Relaxed structures: C2/m CuAl(001) on Cmcm NiB(111)

2 cells of CuAl(001) on 3 of NiB(111), with [110] along [3-1-2]; the film is strained by +1.9% and −4.3% in the plane and +1.1% along its normal. The learned potential PET-MAD placed the film on the substrate, for up to three pairs of terminations. DFT then relaxed up to 6 Å on each side of the interface, with the rest of the substrate held and the rest of the film rigid, and the same atoms of each slab alone.

The interface (30 Al, 36 B, 30 Cu and 36 Ni atoms), relaxed in r2SCAN+rVV10:
132
Lattice="5.0064 4.0068 0 -6.7858 4.0068 0 0 0 40.96" pbc="T T F"
B 0.738 1.621 6.551
B -2.117 5.628 6.551
B 1.814 5.628 6.551
Ni -3.121 3.685 6.73
Ni 0.81 3.685 6.73
Ni -2.045 7.692 6.73
Ni -1.166 2.09 7.037
B -5.073 4.255 6.998
B -1.143 4.255 6.998
B 2.788 4.255 6.998
Ni -4.021 6.097 7.037
Ni -0.091 6.097 7.037
B -2.059 3.424 8.433
B 1.872 3.424 8.433
B -0.983 7.431 8.433
Ni 0.803 1.531 8.67
Ni -2.052 5.538 8.67
Ni 1.878 5.538 8.67
Ni -4.032 3.932 9.069
Ni -0.102 3.932 9.069
Ni 3.829 3.932 9.069
B -1.138 2.07 9.18
B -3.994 6.077 9.18
B -0.063 6.077 9.18
B -2.072 1.225 10.469
B -4.927 5.232 10.469
B -0.997 5.232 10.469
Ni -2.062 3.361 10.604
Ni 1.869 3.361 10.604
Ni -0.986 7.368 10.604
Ni -0.079 1.735 11.028
Ni -2.934 5.742 11.028
Ni 0.997 5.742 11.028
B -4.006 3.881 11.185
B -0.075 3.881 11.185
B 3.856 3.881 11.185
B -4.932 3.038 12.455
B -1.001 3.038 12.455
B 2.93 3.038 12.455
Ni -4.927 5.184 12.612
Ni -0.997 5.184 12.612
Ni 2.934 5.184 12.612
Ni -2.936 3.552 13.013
Ni 0.996 3.558 13.021
Ni -1.858 7.559 13.021
B -0.074 1.69 13.176
B -2.92 5.704 13.178
B 1.006 5.698 13.186
B -3.853 4.857 14.435
B -0.991 0.845 14.458
B 0.062 4.862 14.461
Ni -4.921 2.986 14.602
Ni -0.993 2.993 14.572
Ni 2.945 2.993 14.591
Ni 1.006 1.377 15.004
Ni -1.865 5.387 15.029
Ni 2.069 5.373 15.039
B -2.94 3.518 15.166
B 0.971 3.518 15.192
B -1.86 7.522 15.204
B -3.811 2.689 16.526
B -2.755 6.69 16.546
Ni -0.979 0.824 16.619
B 0.07 2.694 16.554
Ni -3.812 4.844 16.609
Ni 0.087 4.871 16.639
Ni 2.07 3.234 16.931
Ni -1.841 3.278 16.912
Ni -0.758 7.287 16.969
B 1.048 1.346 17.131
B 2.129 5.33 17.203
B -1.82 5.356 17.302
Al -3.501 2.728 18.811
Al -0.259 3.749 18.77
Al -3.633 5.969 18.802
Al -0.093 0.5 18.976
Cu 2.338 4.347 19.064
Cu -1 6.169 19.121
Cu -1.455 2.075 20.349
Cu 1.147 2.436 20.278
Cu -2.284 4.445 20.276
Cu -4.834 4.045 20.36
Al 2.391 4.339 21.557
Al -1.009 6.348 21.593
Al -0.413 3.688 21.752
Al -3.818 5.654 21.794
Al 0.18 0.975 22.05
Al -3.193 2.974 22.064
Cu 1.405 2.859 23.327
Cu 4.007 3.244 23.254
Cu -1.983 4.865 23.349
Cu 0.622 5.239 23.259
Cu 0.193 1.028 24.642
Cu -3.2 3.032 24.642
Al 2.694 4.806 24.618
Al -0.699 6.809 24.618
Al -0.697 3.26 24.667
Al -4.09 5.264 24.667
Cu 3.984 3.197 25.931
Cu 0.591 5.2 25.931
Cu 1.38 2.817 26.022
Cu -2.013 4.82 26.022
Al 0.205 1.075 27.237
Al -3.188 3.078 27.237
Al 2.419 4.4 27.478
Al -0.974 6.403 27.478
Al -0.372 3.717 27.716
Al -3.765 5.72 27.716
Cu -1.546 1.976 28.932
Cu -4.939 3.979 28.932
Cu 4.249 3.599 29.022
Cu 0.856 5.603 29.022
Al 0.53 1.548 30.275
Al -2.863 3.551 30.275
Cu -0.368 3.766 30.29
Al 2.132 3.979 30.337
Cu -3.761 5.769 30.29
Al -1.261 5.982 30.337
Cu -1.576 1.938 31.57
Cu 4.225 3.578 31.604
Cu -4.968 3.942 31.57
Cu 0.832 5.581 31.604
Al -0.327 3.843 32.874
Al -3.72 5.846 32.874
Al 0.176 1.027 33.212
Al -3.217 3.03 33.212
Al 2.471 4.457 33.354
Al -0.922 6.46 33.354
Cu 1.26 2.713 34.431
Cu -2.133 4.717 34.431
Cu -1.32 2.333 34.514
Cu -4.713 4.336 34.514

The strained slab of C2/m CuAl(001) alone (30 Al and 30 Cu atoms), relaxed in r2SCAN+rVV10:
60
Lattice="5.0064 4.0068 0 -6.7858 4.0068 0 0 0 28.8" pbc="T T F"
Al -0.116 4.051 6.655
Cu 2.359 4.247 6.698
Al -3.509 6.054 6.654
Cu -1.034 6.25 6.698
Al -0.192 0.421 6.809
Al -3.585 2.425 6.809
Cu 1.138 2.408 7.823
Cu -2.255 4.411 7.823
Cu -1.443 2.087 7.913
Cu -4.836 4.091 7.913
Al 2.395 4.336 9.183
Al -0.998 6.339 9.183
Al -0.408 3.656 9.425
Al -3.801 5.66 9.425
Al 0.207 0.99 9.693
Al -3.186 2.994 9.693
Cu 4.03 3.245 10.895
Cu 0.637 5.249 10.895
Cu 1.428 2.868 10.961
Cu -1.965 4.872 10.961
Al 2.703 4.805 12.236
Al -0.69 6.808 12.236
Cu 0.202 1.027 12.259
Cu -3.191 3.031 12.259
Al -0.688 3.259 12.284
Al -4.081 5.263 12.284
Cu 3.993 3.196 13.549
Cu 0.6 5.199 13.549
Cu 1.389 2.816 13.639
Cu -2.004 4.819 13.639
Al 0.214 1.074 14.855
Al -3.179 3.077 14.855
Al 2.428 4.399 15.095
Al -0.965 6.402 15.095
Al -0.363 3.716 15.334
Al -3.756 5.719 15.334
Cu -1.537 1.975 16.549
Cu -4.929 3.978 16.549
Cu 4.258 3.598 16.64
Cu 0.865 5.602 16.64
Al 0.539 1.546 17.892
Al -2.854 3.55 17.892
Cu -0.359 3.765 17.908
Cu -3.752 5.768 17.908
Al 2.141 3.978 17.954
Al -1.252 5.981 17.954
Cu -1.567 1.937 19.188
Cu 4.234 3.577 19.221
Cu -4.959 3.941 19.188
Cu 0.841 5.58 19.221
Al -0.318 3.842 20.492
Al -3.711 5.845 20.492
Al 0.185 1.026 20.83
Al -3.208 3.029 20.83
Al 2.48 4.456 20.972
Al -0.913 6.459 20.972
Cu 1.269 2.712 22.048
Cu -2.124 4.716 22.048
Cu -1.311 2.332 22.131
Cu -4.704 4.335 22.131

The interface (30 Al, 36 B, 30 Cu and 36 Ni atoms), relaxed in r2SCAN+rVV10:
132
Lattice="5.0064 4.0068 0 -6.7858 4.0068 0 0 0 40.96" pbc="T T F"
B 0.738 1.621 6.736
B -2.117 5.628 6.736
B 1.814 5.628 6.736
Ni -3.121 3.685 6.914
Ni 0.81 3.685 6.914
Ni -2.045 7.692 6.914
Ni -1.166 2.09 7.221
B -5.073 4.255 7.182
B -1.143 4.255 7.182
B 2.788 4.255 7.182
Ni -4.021 6.097 7.221
Ni -0.091 6.097 7.221
B -2.059 3.424 8.617
B 1.872 3.424 8.617
B -0.983 7.431 8.617
Ni 0.803 1.531 8.855
Ni -2.052 5.538 8.855
Ni 1.878 5.538 8.855
Ni -4.032 3.932 9.254
Ni -0.102 3.932 9.254
Ni 3.829 3.932 9.254
B -1.138 2.07 9.364
B -3.994 6.077 9.364
B -0.063 6.077 9.364
B -2.072 1.225 10.653
B -4.927 5.232 10.653
B -0.997 5.232 10.653
Ni -2.062 3.361 10.789
Ni 1.869 3.361 10.789
Ni -0.986 7.368 10.789
Ni -0.079 1.735 11.213
Ni -2.934 5.742 11.213
Ni 0.997 5.742 11.213
B -4.006 3.881 11.37
B -0.075 3.881 11.37
B 3.856 3.881 11.37
B -4.932 3.038 12.64
B -1.001 3.038 12.64
B 2.93 3.038 12.64
Ni -4.927 5.184 12.797
Ni -0.997 5.184 12.797
Ni 2.934 5.184 12.797
Ni -2.937 3.561 13.205
Ni 0.992 3.563 13.22
Ni -1.85 7.554 13.192
B -0.054 1.7 13.351
B -2.919 5.696 13.375
B 0.99 5.699 13.365
B -0.986 0.839 14.575
B -3.848 4.87 14.664
B 0.061 4.851 14.668
Ni -4.922 2.999 14.78
Ni -0.99 2.98 14.78
Ni 2.948 2.985 14.752
Ni 1.017 1.392 15.224
Ni 2.023 5.373 15.169
Ni -1.845 5.353 15.27
B -1.844 7.471 15.321
B -2.927 3.53 15.377
B 0.948 3.531 15.443
Ni -1.02 0.766 16.559
B -3.845 2.681 16.62
B -2.771 6.654 16.69
B 0.051 2.693 16.819
Ni -3.852 4.83 16.899
Ni 0.124 4.858 16.985
Ni 2.074 3.193 17.079
Ni -0.791 7.271 17.139
Ni -1.868 3.295 17.155
B 2.186 5.337 17.322
B 0.961 1.323 17.374
B -1.86 5.367 17.546
Cu -0.834 1.582 18.66
Cu -3.885 2.719 18.67
Cu -2.654 7.083 18.778
Cu 1.962 4.458 19.17
Al -5.574 4.414 19.526
Cu -2.975 4.802 19.489
Al -0.513 5.029 19.507
Cu 0.357 2.771 20.271
Al -2.048 2.78 20.374
Al 2.639 2.555 20.68
Cu -0.942 0.738 21.063
Cu -4.327 2.937 21.132
Cu -1.777 6.455 21.247
Cu 1.449 4.564 21.504
Al -2.996 4.721 22.528
Al 0.305 2.837 22.707
Al -5.803 4.211 22.678
Al -2.477 2.077 22.9
Al -0.266 5.509 23.087
Al 3.277 3.451 23.15
Cu 1.976 1.708 24.319
Cu -1.417 3.711 24.319
Cu -0.629 1.327 24.41
Cu -4.022 3.331 24.41
Al -2.733 1.719 25.724
Al 0.658 3.265 25.675
Cu 3.163 3.494 25.699
Al -6.126 3.723 25.724
Al -2.735 5.268 25.675
Cu -0.23 5.498 25.699
Cu 1.948 1.656 26.989
Cu -1.445 3.659 26.989
Cu -0.656 1.276 27.079
Cu -4.049 3.279 27.079
Al 3.175 3.541 28.294
Al -0.218 5.544 28.294
Al 0.383 2.859 28.535
Al -3.01 4.862 28.535
Al -2.408 2.176 28.774
Al -5.801 4.179 28.774
Cu 2.211 2.075 30.038
Cu -1.182 4.078 30.038
Cu 1.414 4.441 29.986
Cu -1.979 6.444 29.986
Cu -2.401 2.241 31.305
Al 3.496 4.015 31.349
Cu -5.794 4.245 31.305
Al 0.103 6.019 31.349
Al 0.099 2.464 31.381
Al -3.294 4.467 31.381
Cu 2.185 2.049 32.701
Cu -1.208 4.053 32.701
Cu 1.397 4.41 32.656
Cu -1.996 6.413 32.656
Al -2.415 2.222 33.865
Al -5.808 4.226 33.865
Al 0.347 2.851 34.321
Al 3.244 3.626 34.319
Al -3.046 4.855 34.321
Al -0.148 5.629 34.319

The strained slab of C2/m CuAl(001) alone (30 Al and 30 Cu atoms), relaxed in r2SCAN+rVV10:
60
Lattice="5.0064 4.0068 0 -6.7858 4.0068 0 0 0 28.8" pbc="T T F"
Cu -0.934 0.828 6.619
Cu -4.327 2.829 6.621
Cu 1.63 4.67 6.653
Cu -1.761 6.675 6.654
Al -2.136 2.566 7.721
Al -5.529 4.57 7.721
Al 2.853 2.964 7.772
Al -0.54 4.966 7.772
Cu 0.354 2.756 7.933
Cu -3.04 4.759 7.931
Cu -0.861 0.94 9.182
Cu -4.254 2.943 9.182
Cu 1.544 4.558 9.239
Cu -1.849 6.561 9.239
Al 0.377 2.831 10.469
Al -3.017 4.834 10.467
Al -2.405 2.176 10.64
Al -5.798 4.18 10.64
Al 3.16 3.458 10.895
Al -0.234 5.461 10.895
Cu 2.005 1.729 12.132
Cu -1.388 3.732 12.132
Cu -0.6 1.349 12.223
Cu -3.993 3.352 12.223
Al -2.704 1.741 13.537
Al 0.686 3.286 13.489
Cu 3.192 3.515 13.513
Al -6.097 3.744 13.537
Al -2.707 5.29 13.489
Cu -0.201 5.519 13.513
Cu 1.976 1.677 14.802
Cu -1.416 3.681 14.802
Cu -0.627 1.297 14.892
Cu -4.02 3.3 14.892
Al 3.204 3.562 16.108
Al -0.189 5.566 16.108
Al 0.412 2.88 16.348
Al -2.981 4.883 16.348
Al -2.379 2.197 16.587
Al -5.772 4.2 16.587
Cu 1.443 4.462 17.799
Cu -1.95 6.466 17.799
Cu 2.24 2.096 17.852
Cu -1.153 4.1 17.852
Cu -2.373 2.262 19.119
Cu -5.765 4.266 19.119
Al 0.128 2.485 19.195
Al 3.525 4.037 19.163
Al -3.265 4.488 19.195
Al 0.132 6.04 19.163
Cu 2.214 2.07 20.515
Cu -1.179 4.074 20.515
Cu 1.426 4.431 20.469
Cu -1.967 6.434 20.469
Al -2.386 2.244 21.678
Al -5.779 4.247 21.678
Al 0.376 2.872 22.134
Al 3.273 3.647 22.133
Al -3.017 4.876 22.134
Al -0.12 5.651 22.133

The interface (30 Al, 36 B, 30 Cu and 36 Ni atoms), relaxed in r2SCAN+rVV10:
132
Lattice="5.0064 4.0068 0 -6.7858 4.0068 0 0 0 40.96" pbc="T T F"
B 0.738 1.621 6.66
B -2.117 5.628 6.66
B 1.814 5.628 6.66
Ni -3.121 3.685 6.839
Ni 0.81 3.685 6.839
Ni -2.045 7.692 6.839
Ni -1.166 2.09 7.146
B -5.073 4.255 7.107
B -1.143 4.255 7.107
B 2.788 4.255 7.107
Ni -4.021 6.097 7.146
Ni -0.091 6.097 7.146
B -2.059 3.424 8.542
B 1.872 3.424 8.542
B -0.983 7.431 8.542
Ni 0.803 1.531 8.78
Ni -2.052 5.538 8.78
Ni 1.878 5.538 8.78
Ni -4.032 3.932 9.179
Ni -0.102 3.932 9.179
Ni 3.829 3.932 9.179
B -1.138 2.07 9.289
B -3.994 6.077 9.289
B -0.063 6.077 9.289
B -2.072 1.225 10.578
B -4.927 5.232 10.578
B -0.997 5.232 10.578
Ni -2.062 3.361 10.713
Ni 1.869 3.361 10.713
Ni -0.986 7.368 10.713
Ni -0.079 1.735 11.137
Ni -2.934 5.742 11.137
Ni 0.997 5.742 11.137
B -4.006 3.881 11.294
B -0.075 3.881 11.294
B 3.856 3.881 11.294
B -4.932 3.038 12.564
B -1.001 3.038 12.564
B 2.93 3.038 12.564
Ni -4.927 5.184 12.721
Ni -0.997 5.184 12.721
Ni 2.934 5.184 12.721
Ni -2.934 3.554 13.139
Ni 0.993 3.562 13.128
Ni -1.862 7.564 13.129
B -0.072 1.695 13.302
B -2.924 5.697 13.285
B 1.005 5.696 13.287
B -1 0.851 14.573
B -3.854 4.852 14.572
B 0.07 4.855 14.573
Ni -4.913 2.987 14.676
Ni -0.996 2.985 14.713
Ni 2.942 2.978 14.674
Ni 0.993 1.363 15.139
Ni -1.864 5.375 15.112
Ni 2.068 5.367 15.135
B -2.938 3.5 15.315
B 0.974 3.497 15.3
B -1.887 7.509 15.301
B 0.044 2.669 16.645
Ni -1 0.802 16.741
B -3.839 2.669 16.655
Ni -3.819 4.822 16.702
Ni 0.09 4.816 16.717
B -2.779 6.663 16.677
Ni 2.039 3.124 16.994
Ni -0.77 7.256 16.957
Ni -1.85 3.275 17.059
B 2.102 5.265 17.233
B -1.86 5.309 17.322
B 1.038 1.362 17.359
Cu -3.44 2.546 18.794
Cu 0.192 0.421 18.942
Cu 2.68 4.248 18.934
Cu -0.818 5.932 18.952
Al 1.44 2.254 19.763
Al -2.053 4.116 19.97
Al -2.671 6.794 20.25
Al 0.825 4.891 20.346
Al -1.318 1.53 20.628
Al -4.891 3.598 20.553
Cu -0.248 3.292 21.749
Cu 2.318 3.634 21.825
Cu -3.674 5.279 21.753
Cu -1.07 5.641 21.796
Cu -1.447 1.472 23.144
Al 1.046 1.704 23.069
Cu -4.848 3.479 23.115
Al -2.339 3.712 23.059
Al -2.356 7.238 23.112
Al 1.036 5.247 23.151
Cu -0.237 3.313 24.41
Cu -3.63 5.317 24.41
Cu 2.367 3.694 24.5
Cu -1.026 5.697 24.5
Al -1.464 1.429 25.716
Al -4.857 3.432 25.716
Al 1.328 2.111 25.956
Al -2.065 4.114 25.956
Al 0.726 4.797 26.195
Al -2.667 6.8 26.195
Cu 0.286 0.527 27.41
Cu -3.107 2.531 27.41
Cu -0.502 2.911 27.501
Cu -3.895 4.914 27.501
Al 1.602 2.519 28.816
Al -1.791 4.522 28.816
Cu 0.712 4.751 28.791
Al 3.218 4.981 28.767
Cu -2.681 6.755 28.791
Al -0.175 6.984 28.767
Cu 0.32 0.585 30.078
Cu -3.073 2.589 30.078
Cu -0.475 2.946 30.137
Cu -3.868 4.95 30.137
Al 0.716 4.705 31.331
Al -2.677 6.708 31.331
Al -1.515 1.363 31.596
Al -4.908 3.366 31.596
Al 1.284 2.045 31.847
Al -2.109 4.049 31.847
Cu 2.469 3.809 33.099
Cu -0.924 5.813 33.099
Cu 0.035 0.116 33.177
Cu -3.358 2.12 33.177
Al 0.332 4.154 34.247
Al -3.061 6.158 34.247
Cu 1.263 1.962 34.349
Cu -2.13 3.966 34.349
Al -1.214 1.764 34.377
Al -4.606 3.767 34.377

The strained slab of C2/m CuAl(001) alone (30 Al and 30 Cu atoms), relaxed in r2SCAN+rVV10:
60
Lattice="5.0064 4.0068 0 -6.7858 4.0068 0 0 0 28.8" pbc="T T F"
Cu 0.183 0.368 6.733
Cu -3.209 2.372 6.733
Cu 2.622 4.024 6.658
Cu -0.771 6.027 6.658
Al 1.403 2.133 7.813
Al -1.99 4.137 7.813
Al 0.701 4.686 7.935
Al -2.692 6.689 7.935
Al -1.383 1.527 8.274
Al -4.775 3.531 8.274
Cu -0.24 3.251 9.571
Cu 2.368 3.638 9.595
Cu -3.632 5.254 9.571
Cu -1.025 5.641 9.595
Al 1.068 1.663 10.827
Al -2.325 3.666 10.827
Cu -1.437 1.439 10.89
Cu -4.83 3.442 10.89
Al 1.067 5.222 10.894
Al -2.326 7.226 10.894
Cu -0.217 3.274 12.162
Cu -3.61 5.277 12.162
Cu 2.387 3.654 12.252
Cu -1.006 5.657 12.252
Al -1.444 1.389 13.468
Al -4.837 3.392 13.468
Al 1.348 2.071 13.709
Al -2.045 4.074 13.709
Al 0.746 4.757 13.947
Al -2.647 6.761 13.947
Cu 0.306 0.487 15.163
Cu -3.087 2.491 15.163
Cu -0.482 2.871 15.253
Cu -3.875 4.875 15.253
Cu 0.732 4.711 16.543
Al 3.238 4.941 16.519
Cu -2.66 6.715 16.543
Al -0.155 6.944 16.519
Al 1.622 2.479 16.568
Al -1.771 4.483 16.568
Cu 0.34 0.545 17.83
Cu -3.053 2.549 17.83
Cu -0.455 2.906 17.889
Cu -3.848 4.91 17.889
Al 0.736 4.665 19.083
Al -2.657 6.668 19.083
Al -1.495 1.323 19.348
Al -4.888 3.327 19.348
Al 1.304 2.005 19.599
Al -2.089 4.009 19.599
Cu 0.055 0.076 20.93
Cu -3.338 2.08 20.93
Cu 2.489 3.769 20.851
Cu -0.904 5.773 20.851
Al 0.351 4.115 22
Al -3.041 6.118 22
Al -1.194 1.724 22.129
Cu 1.283 1.922 22.101
Al -4.586 3.728 22.129
Cu -2.11 3.926 22.101
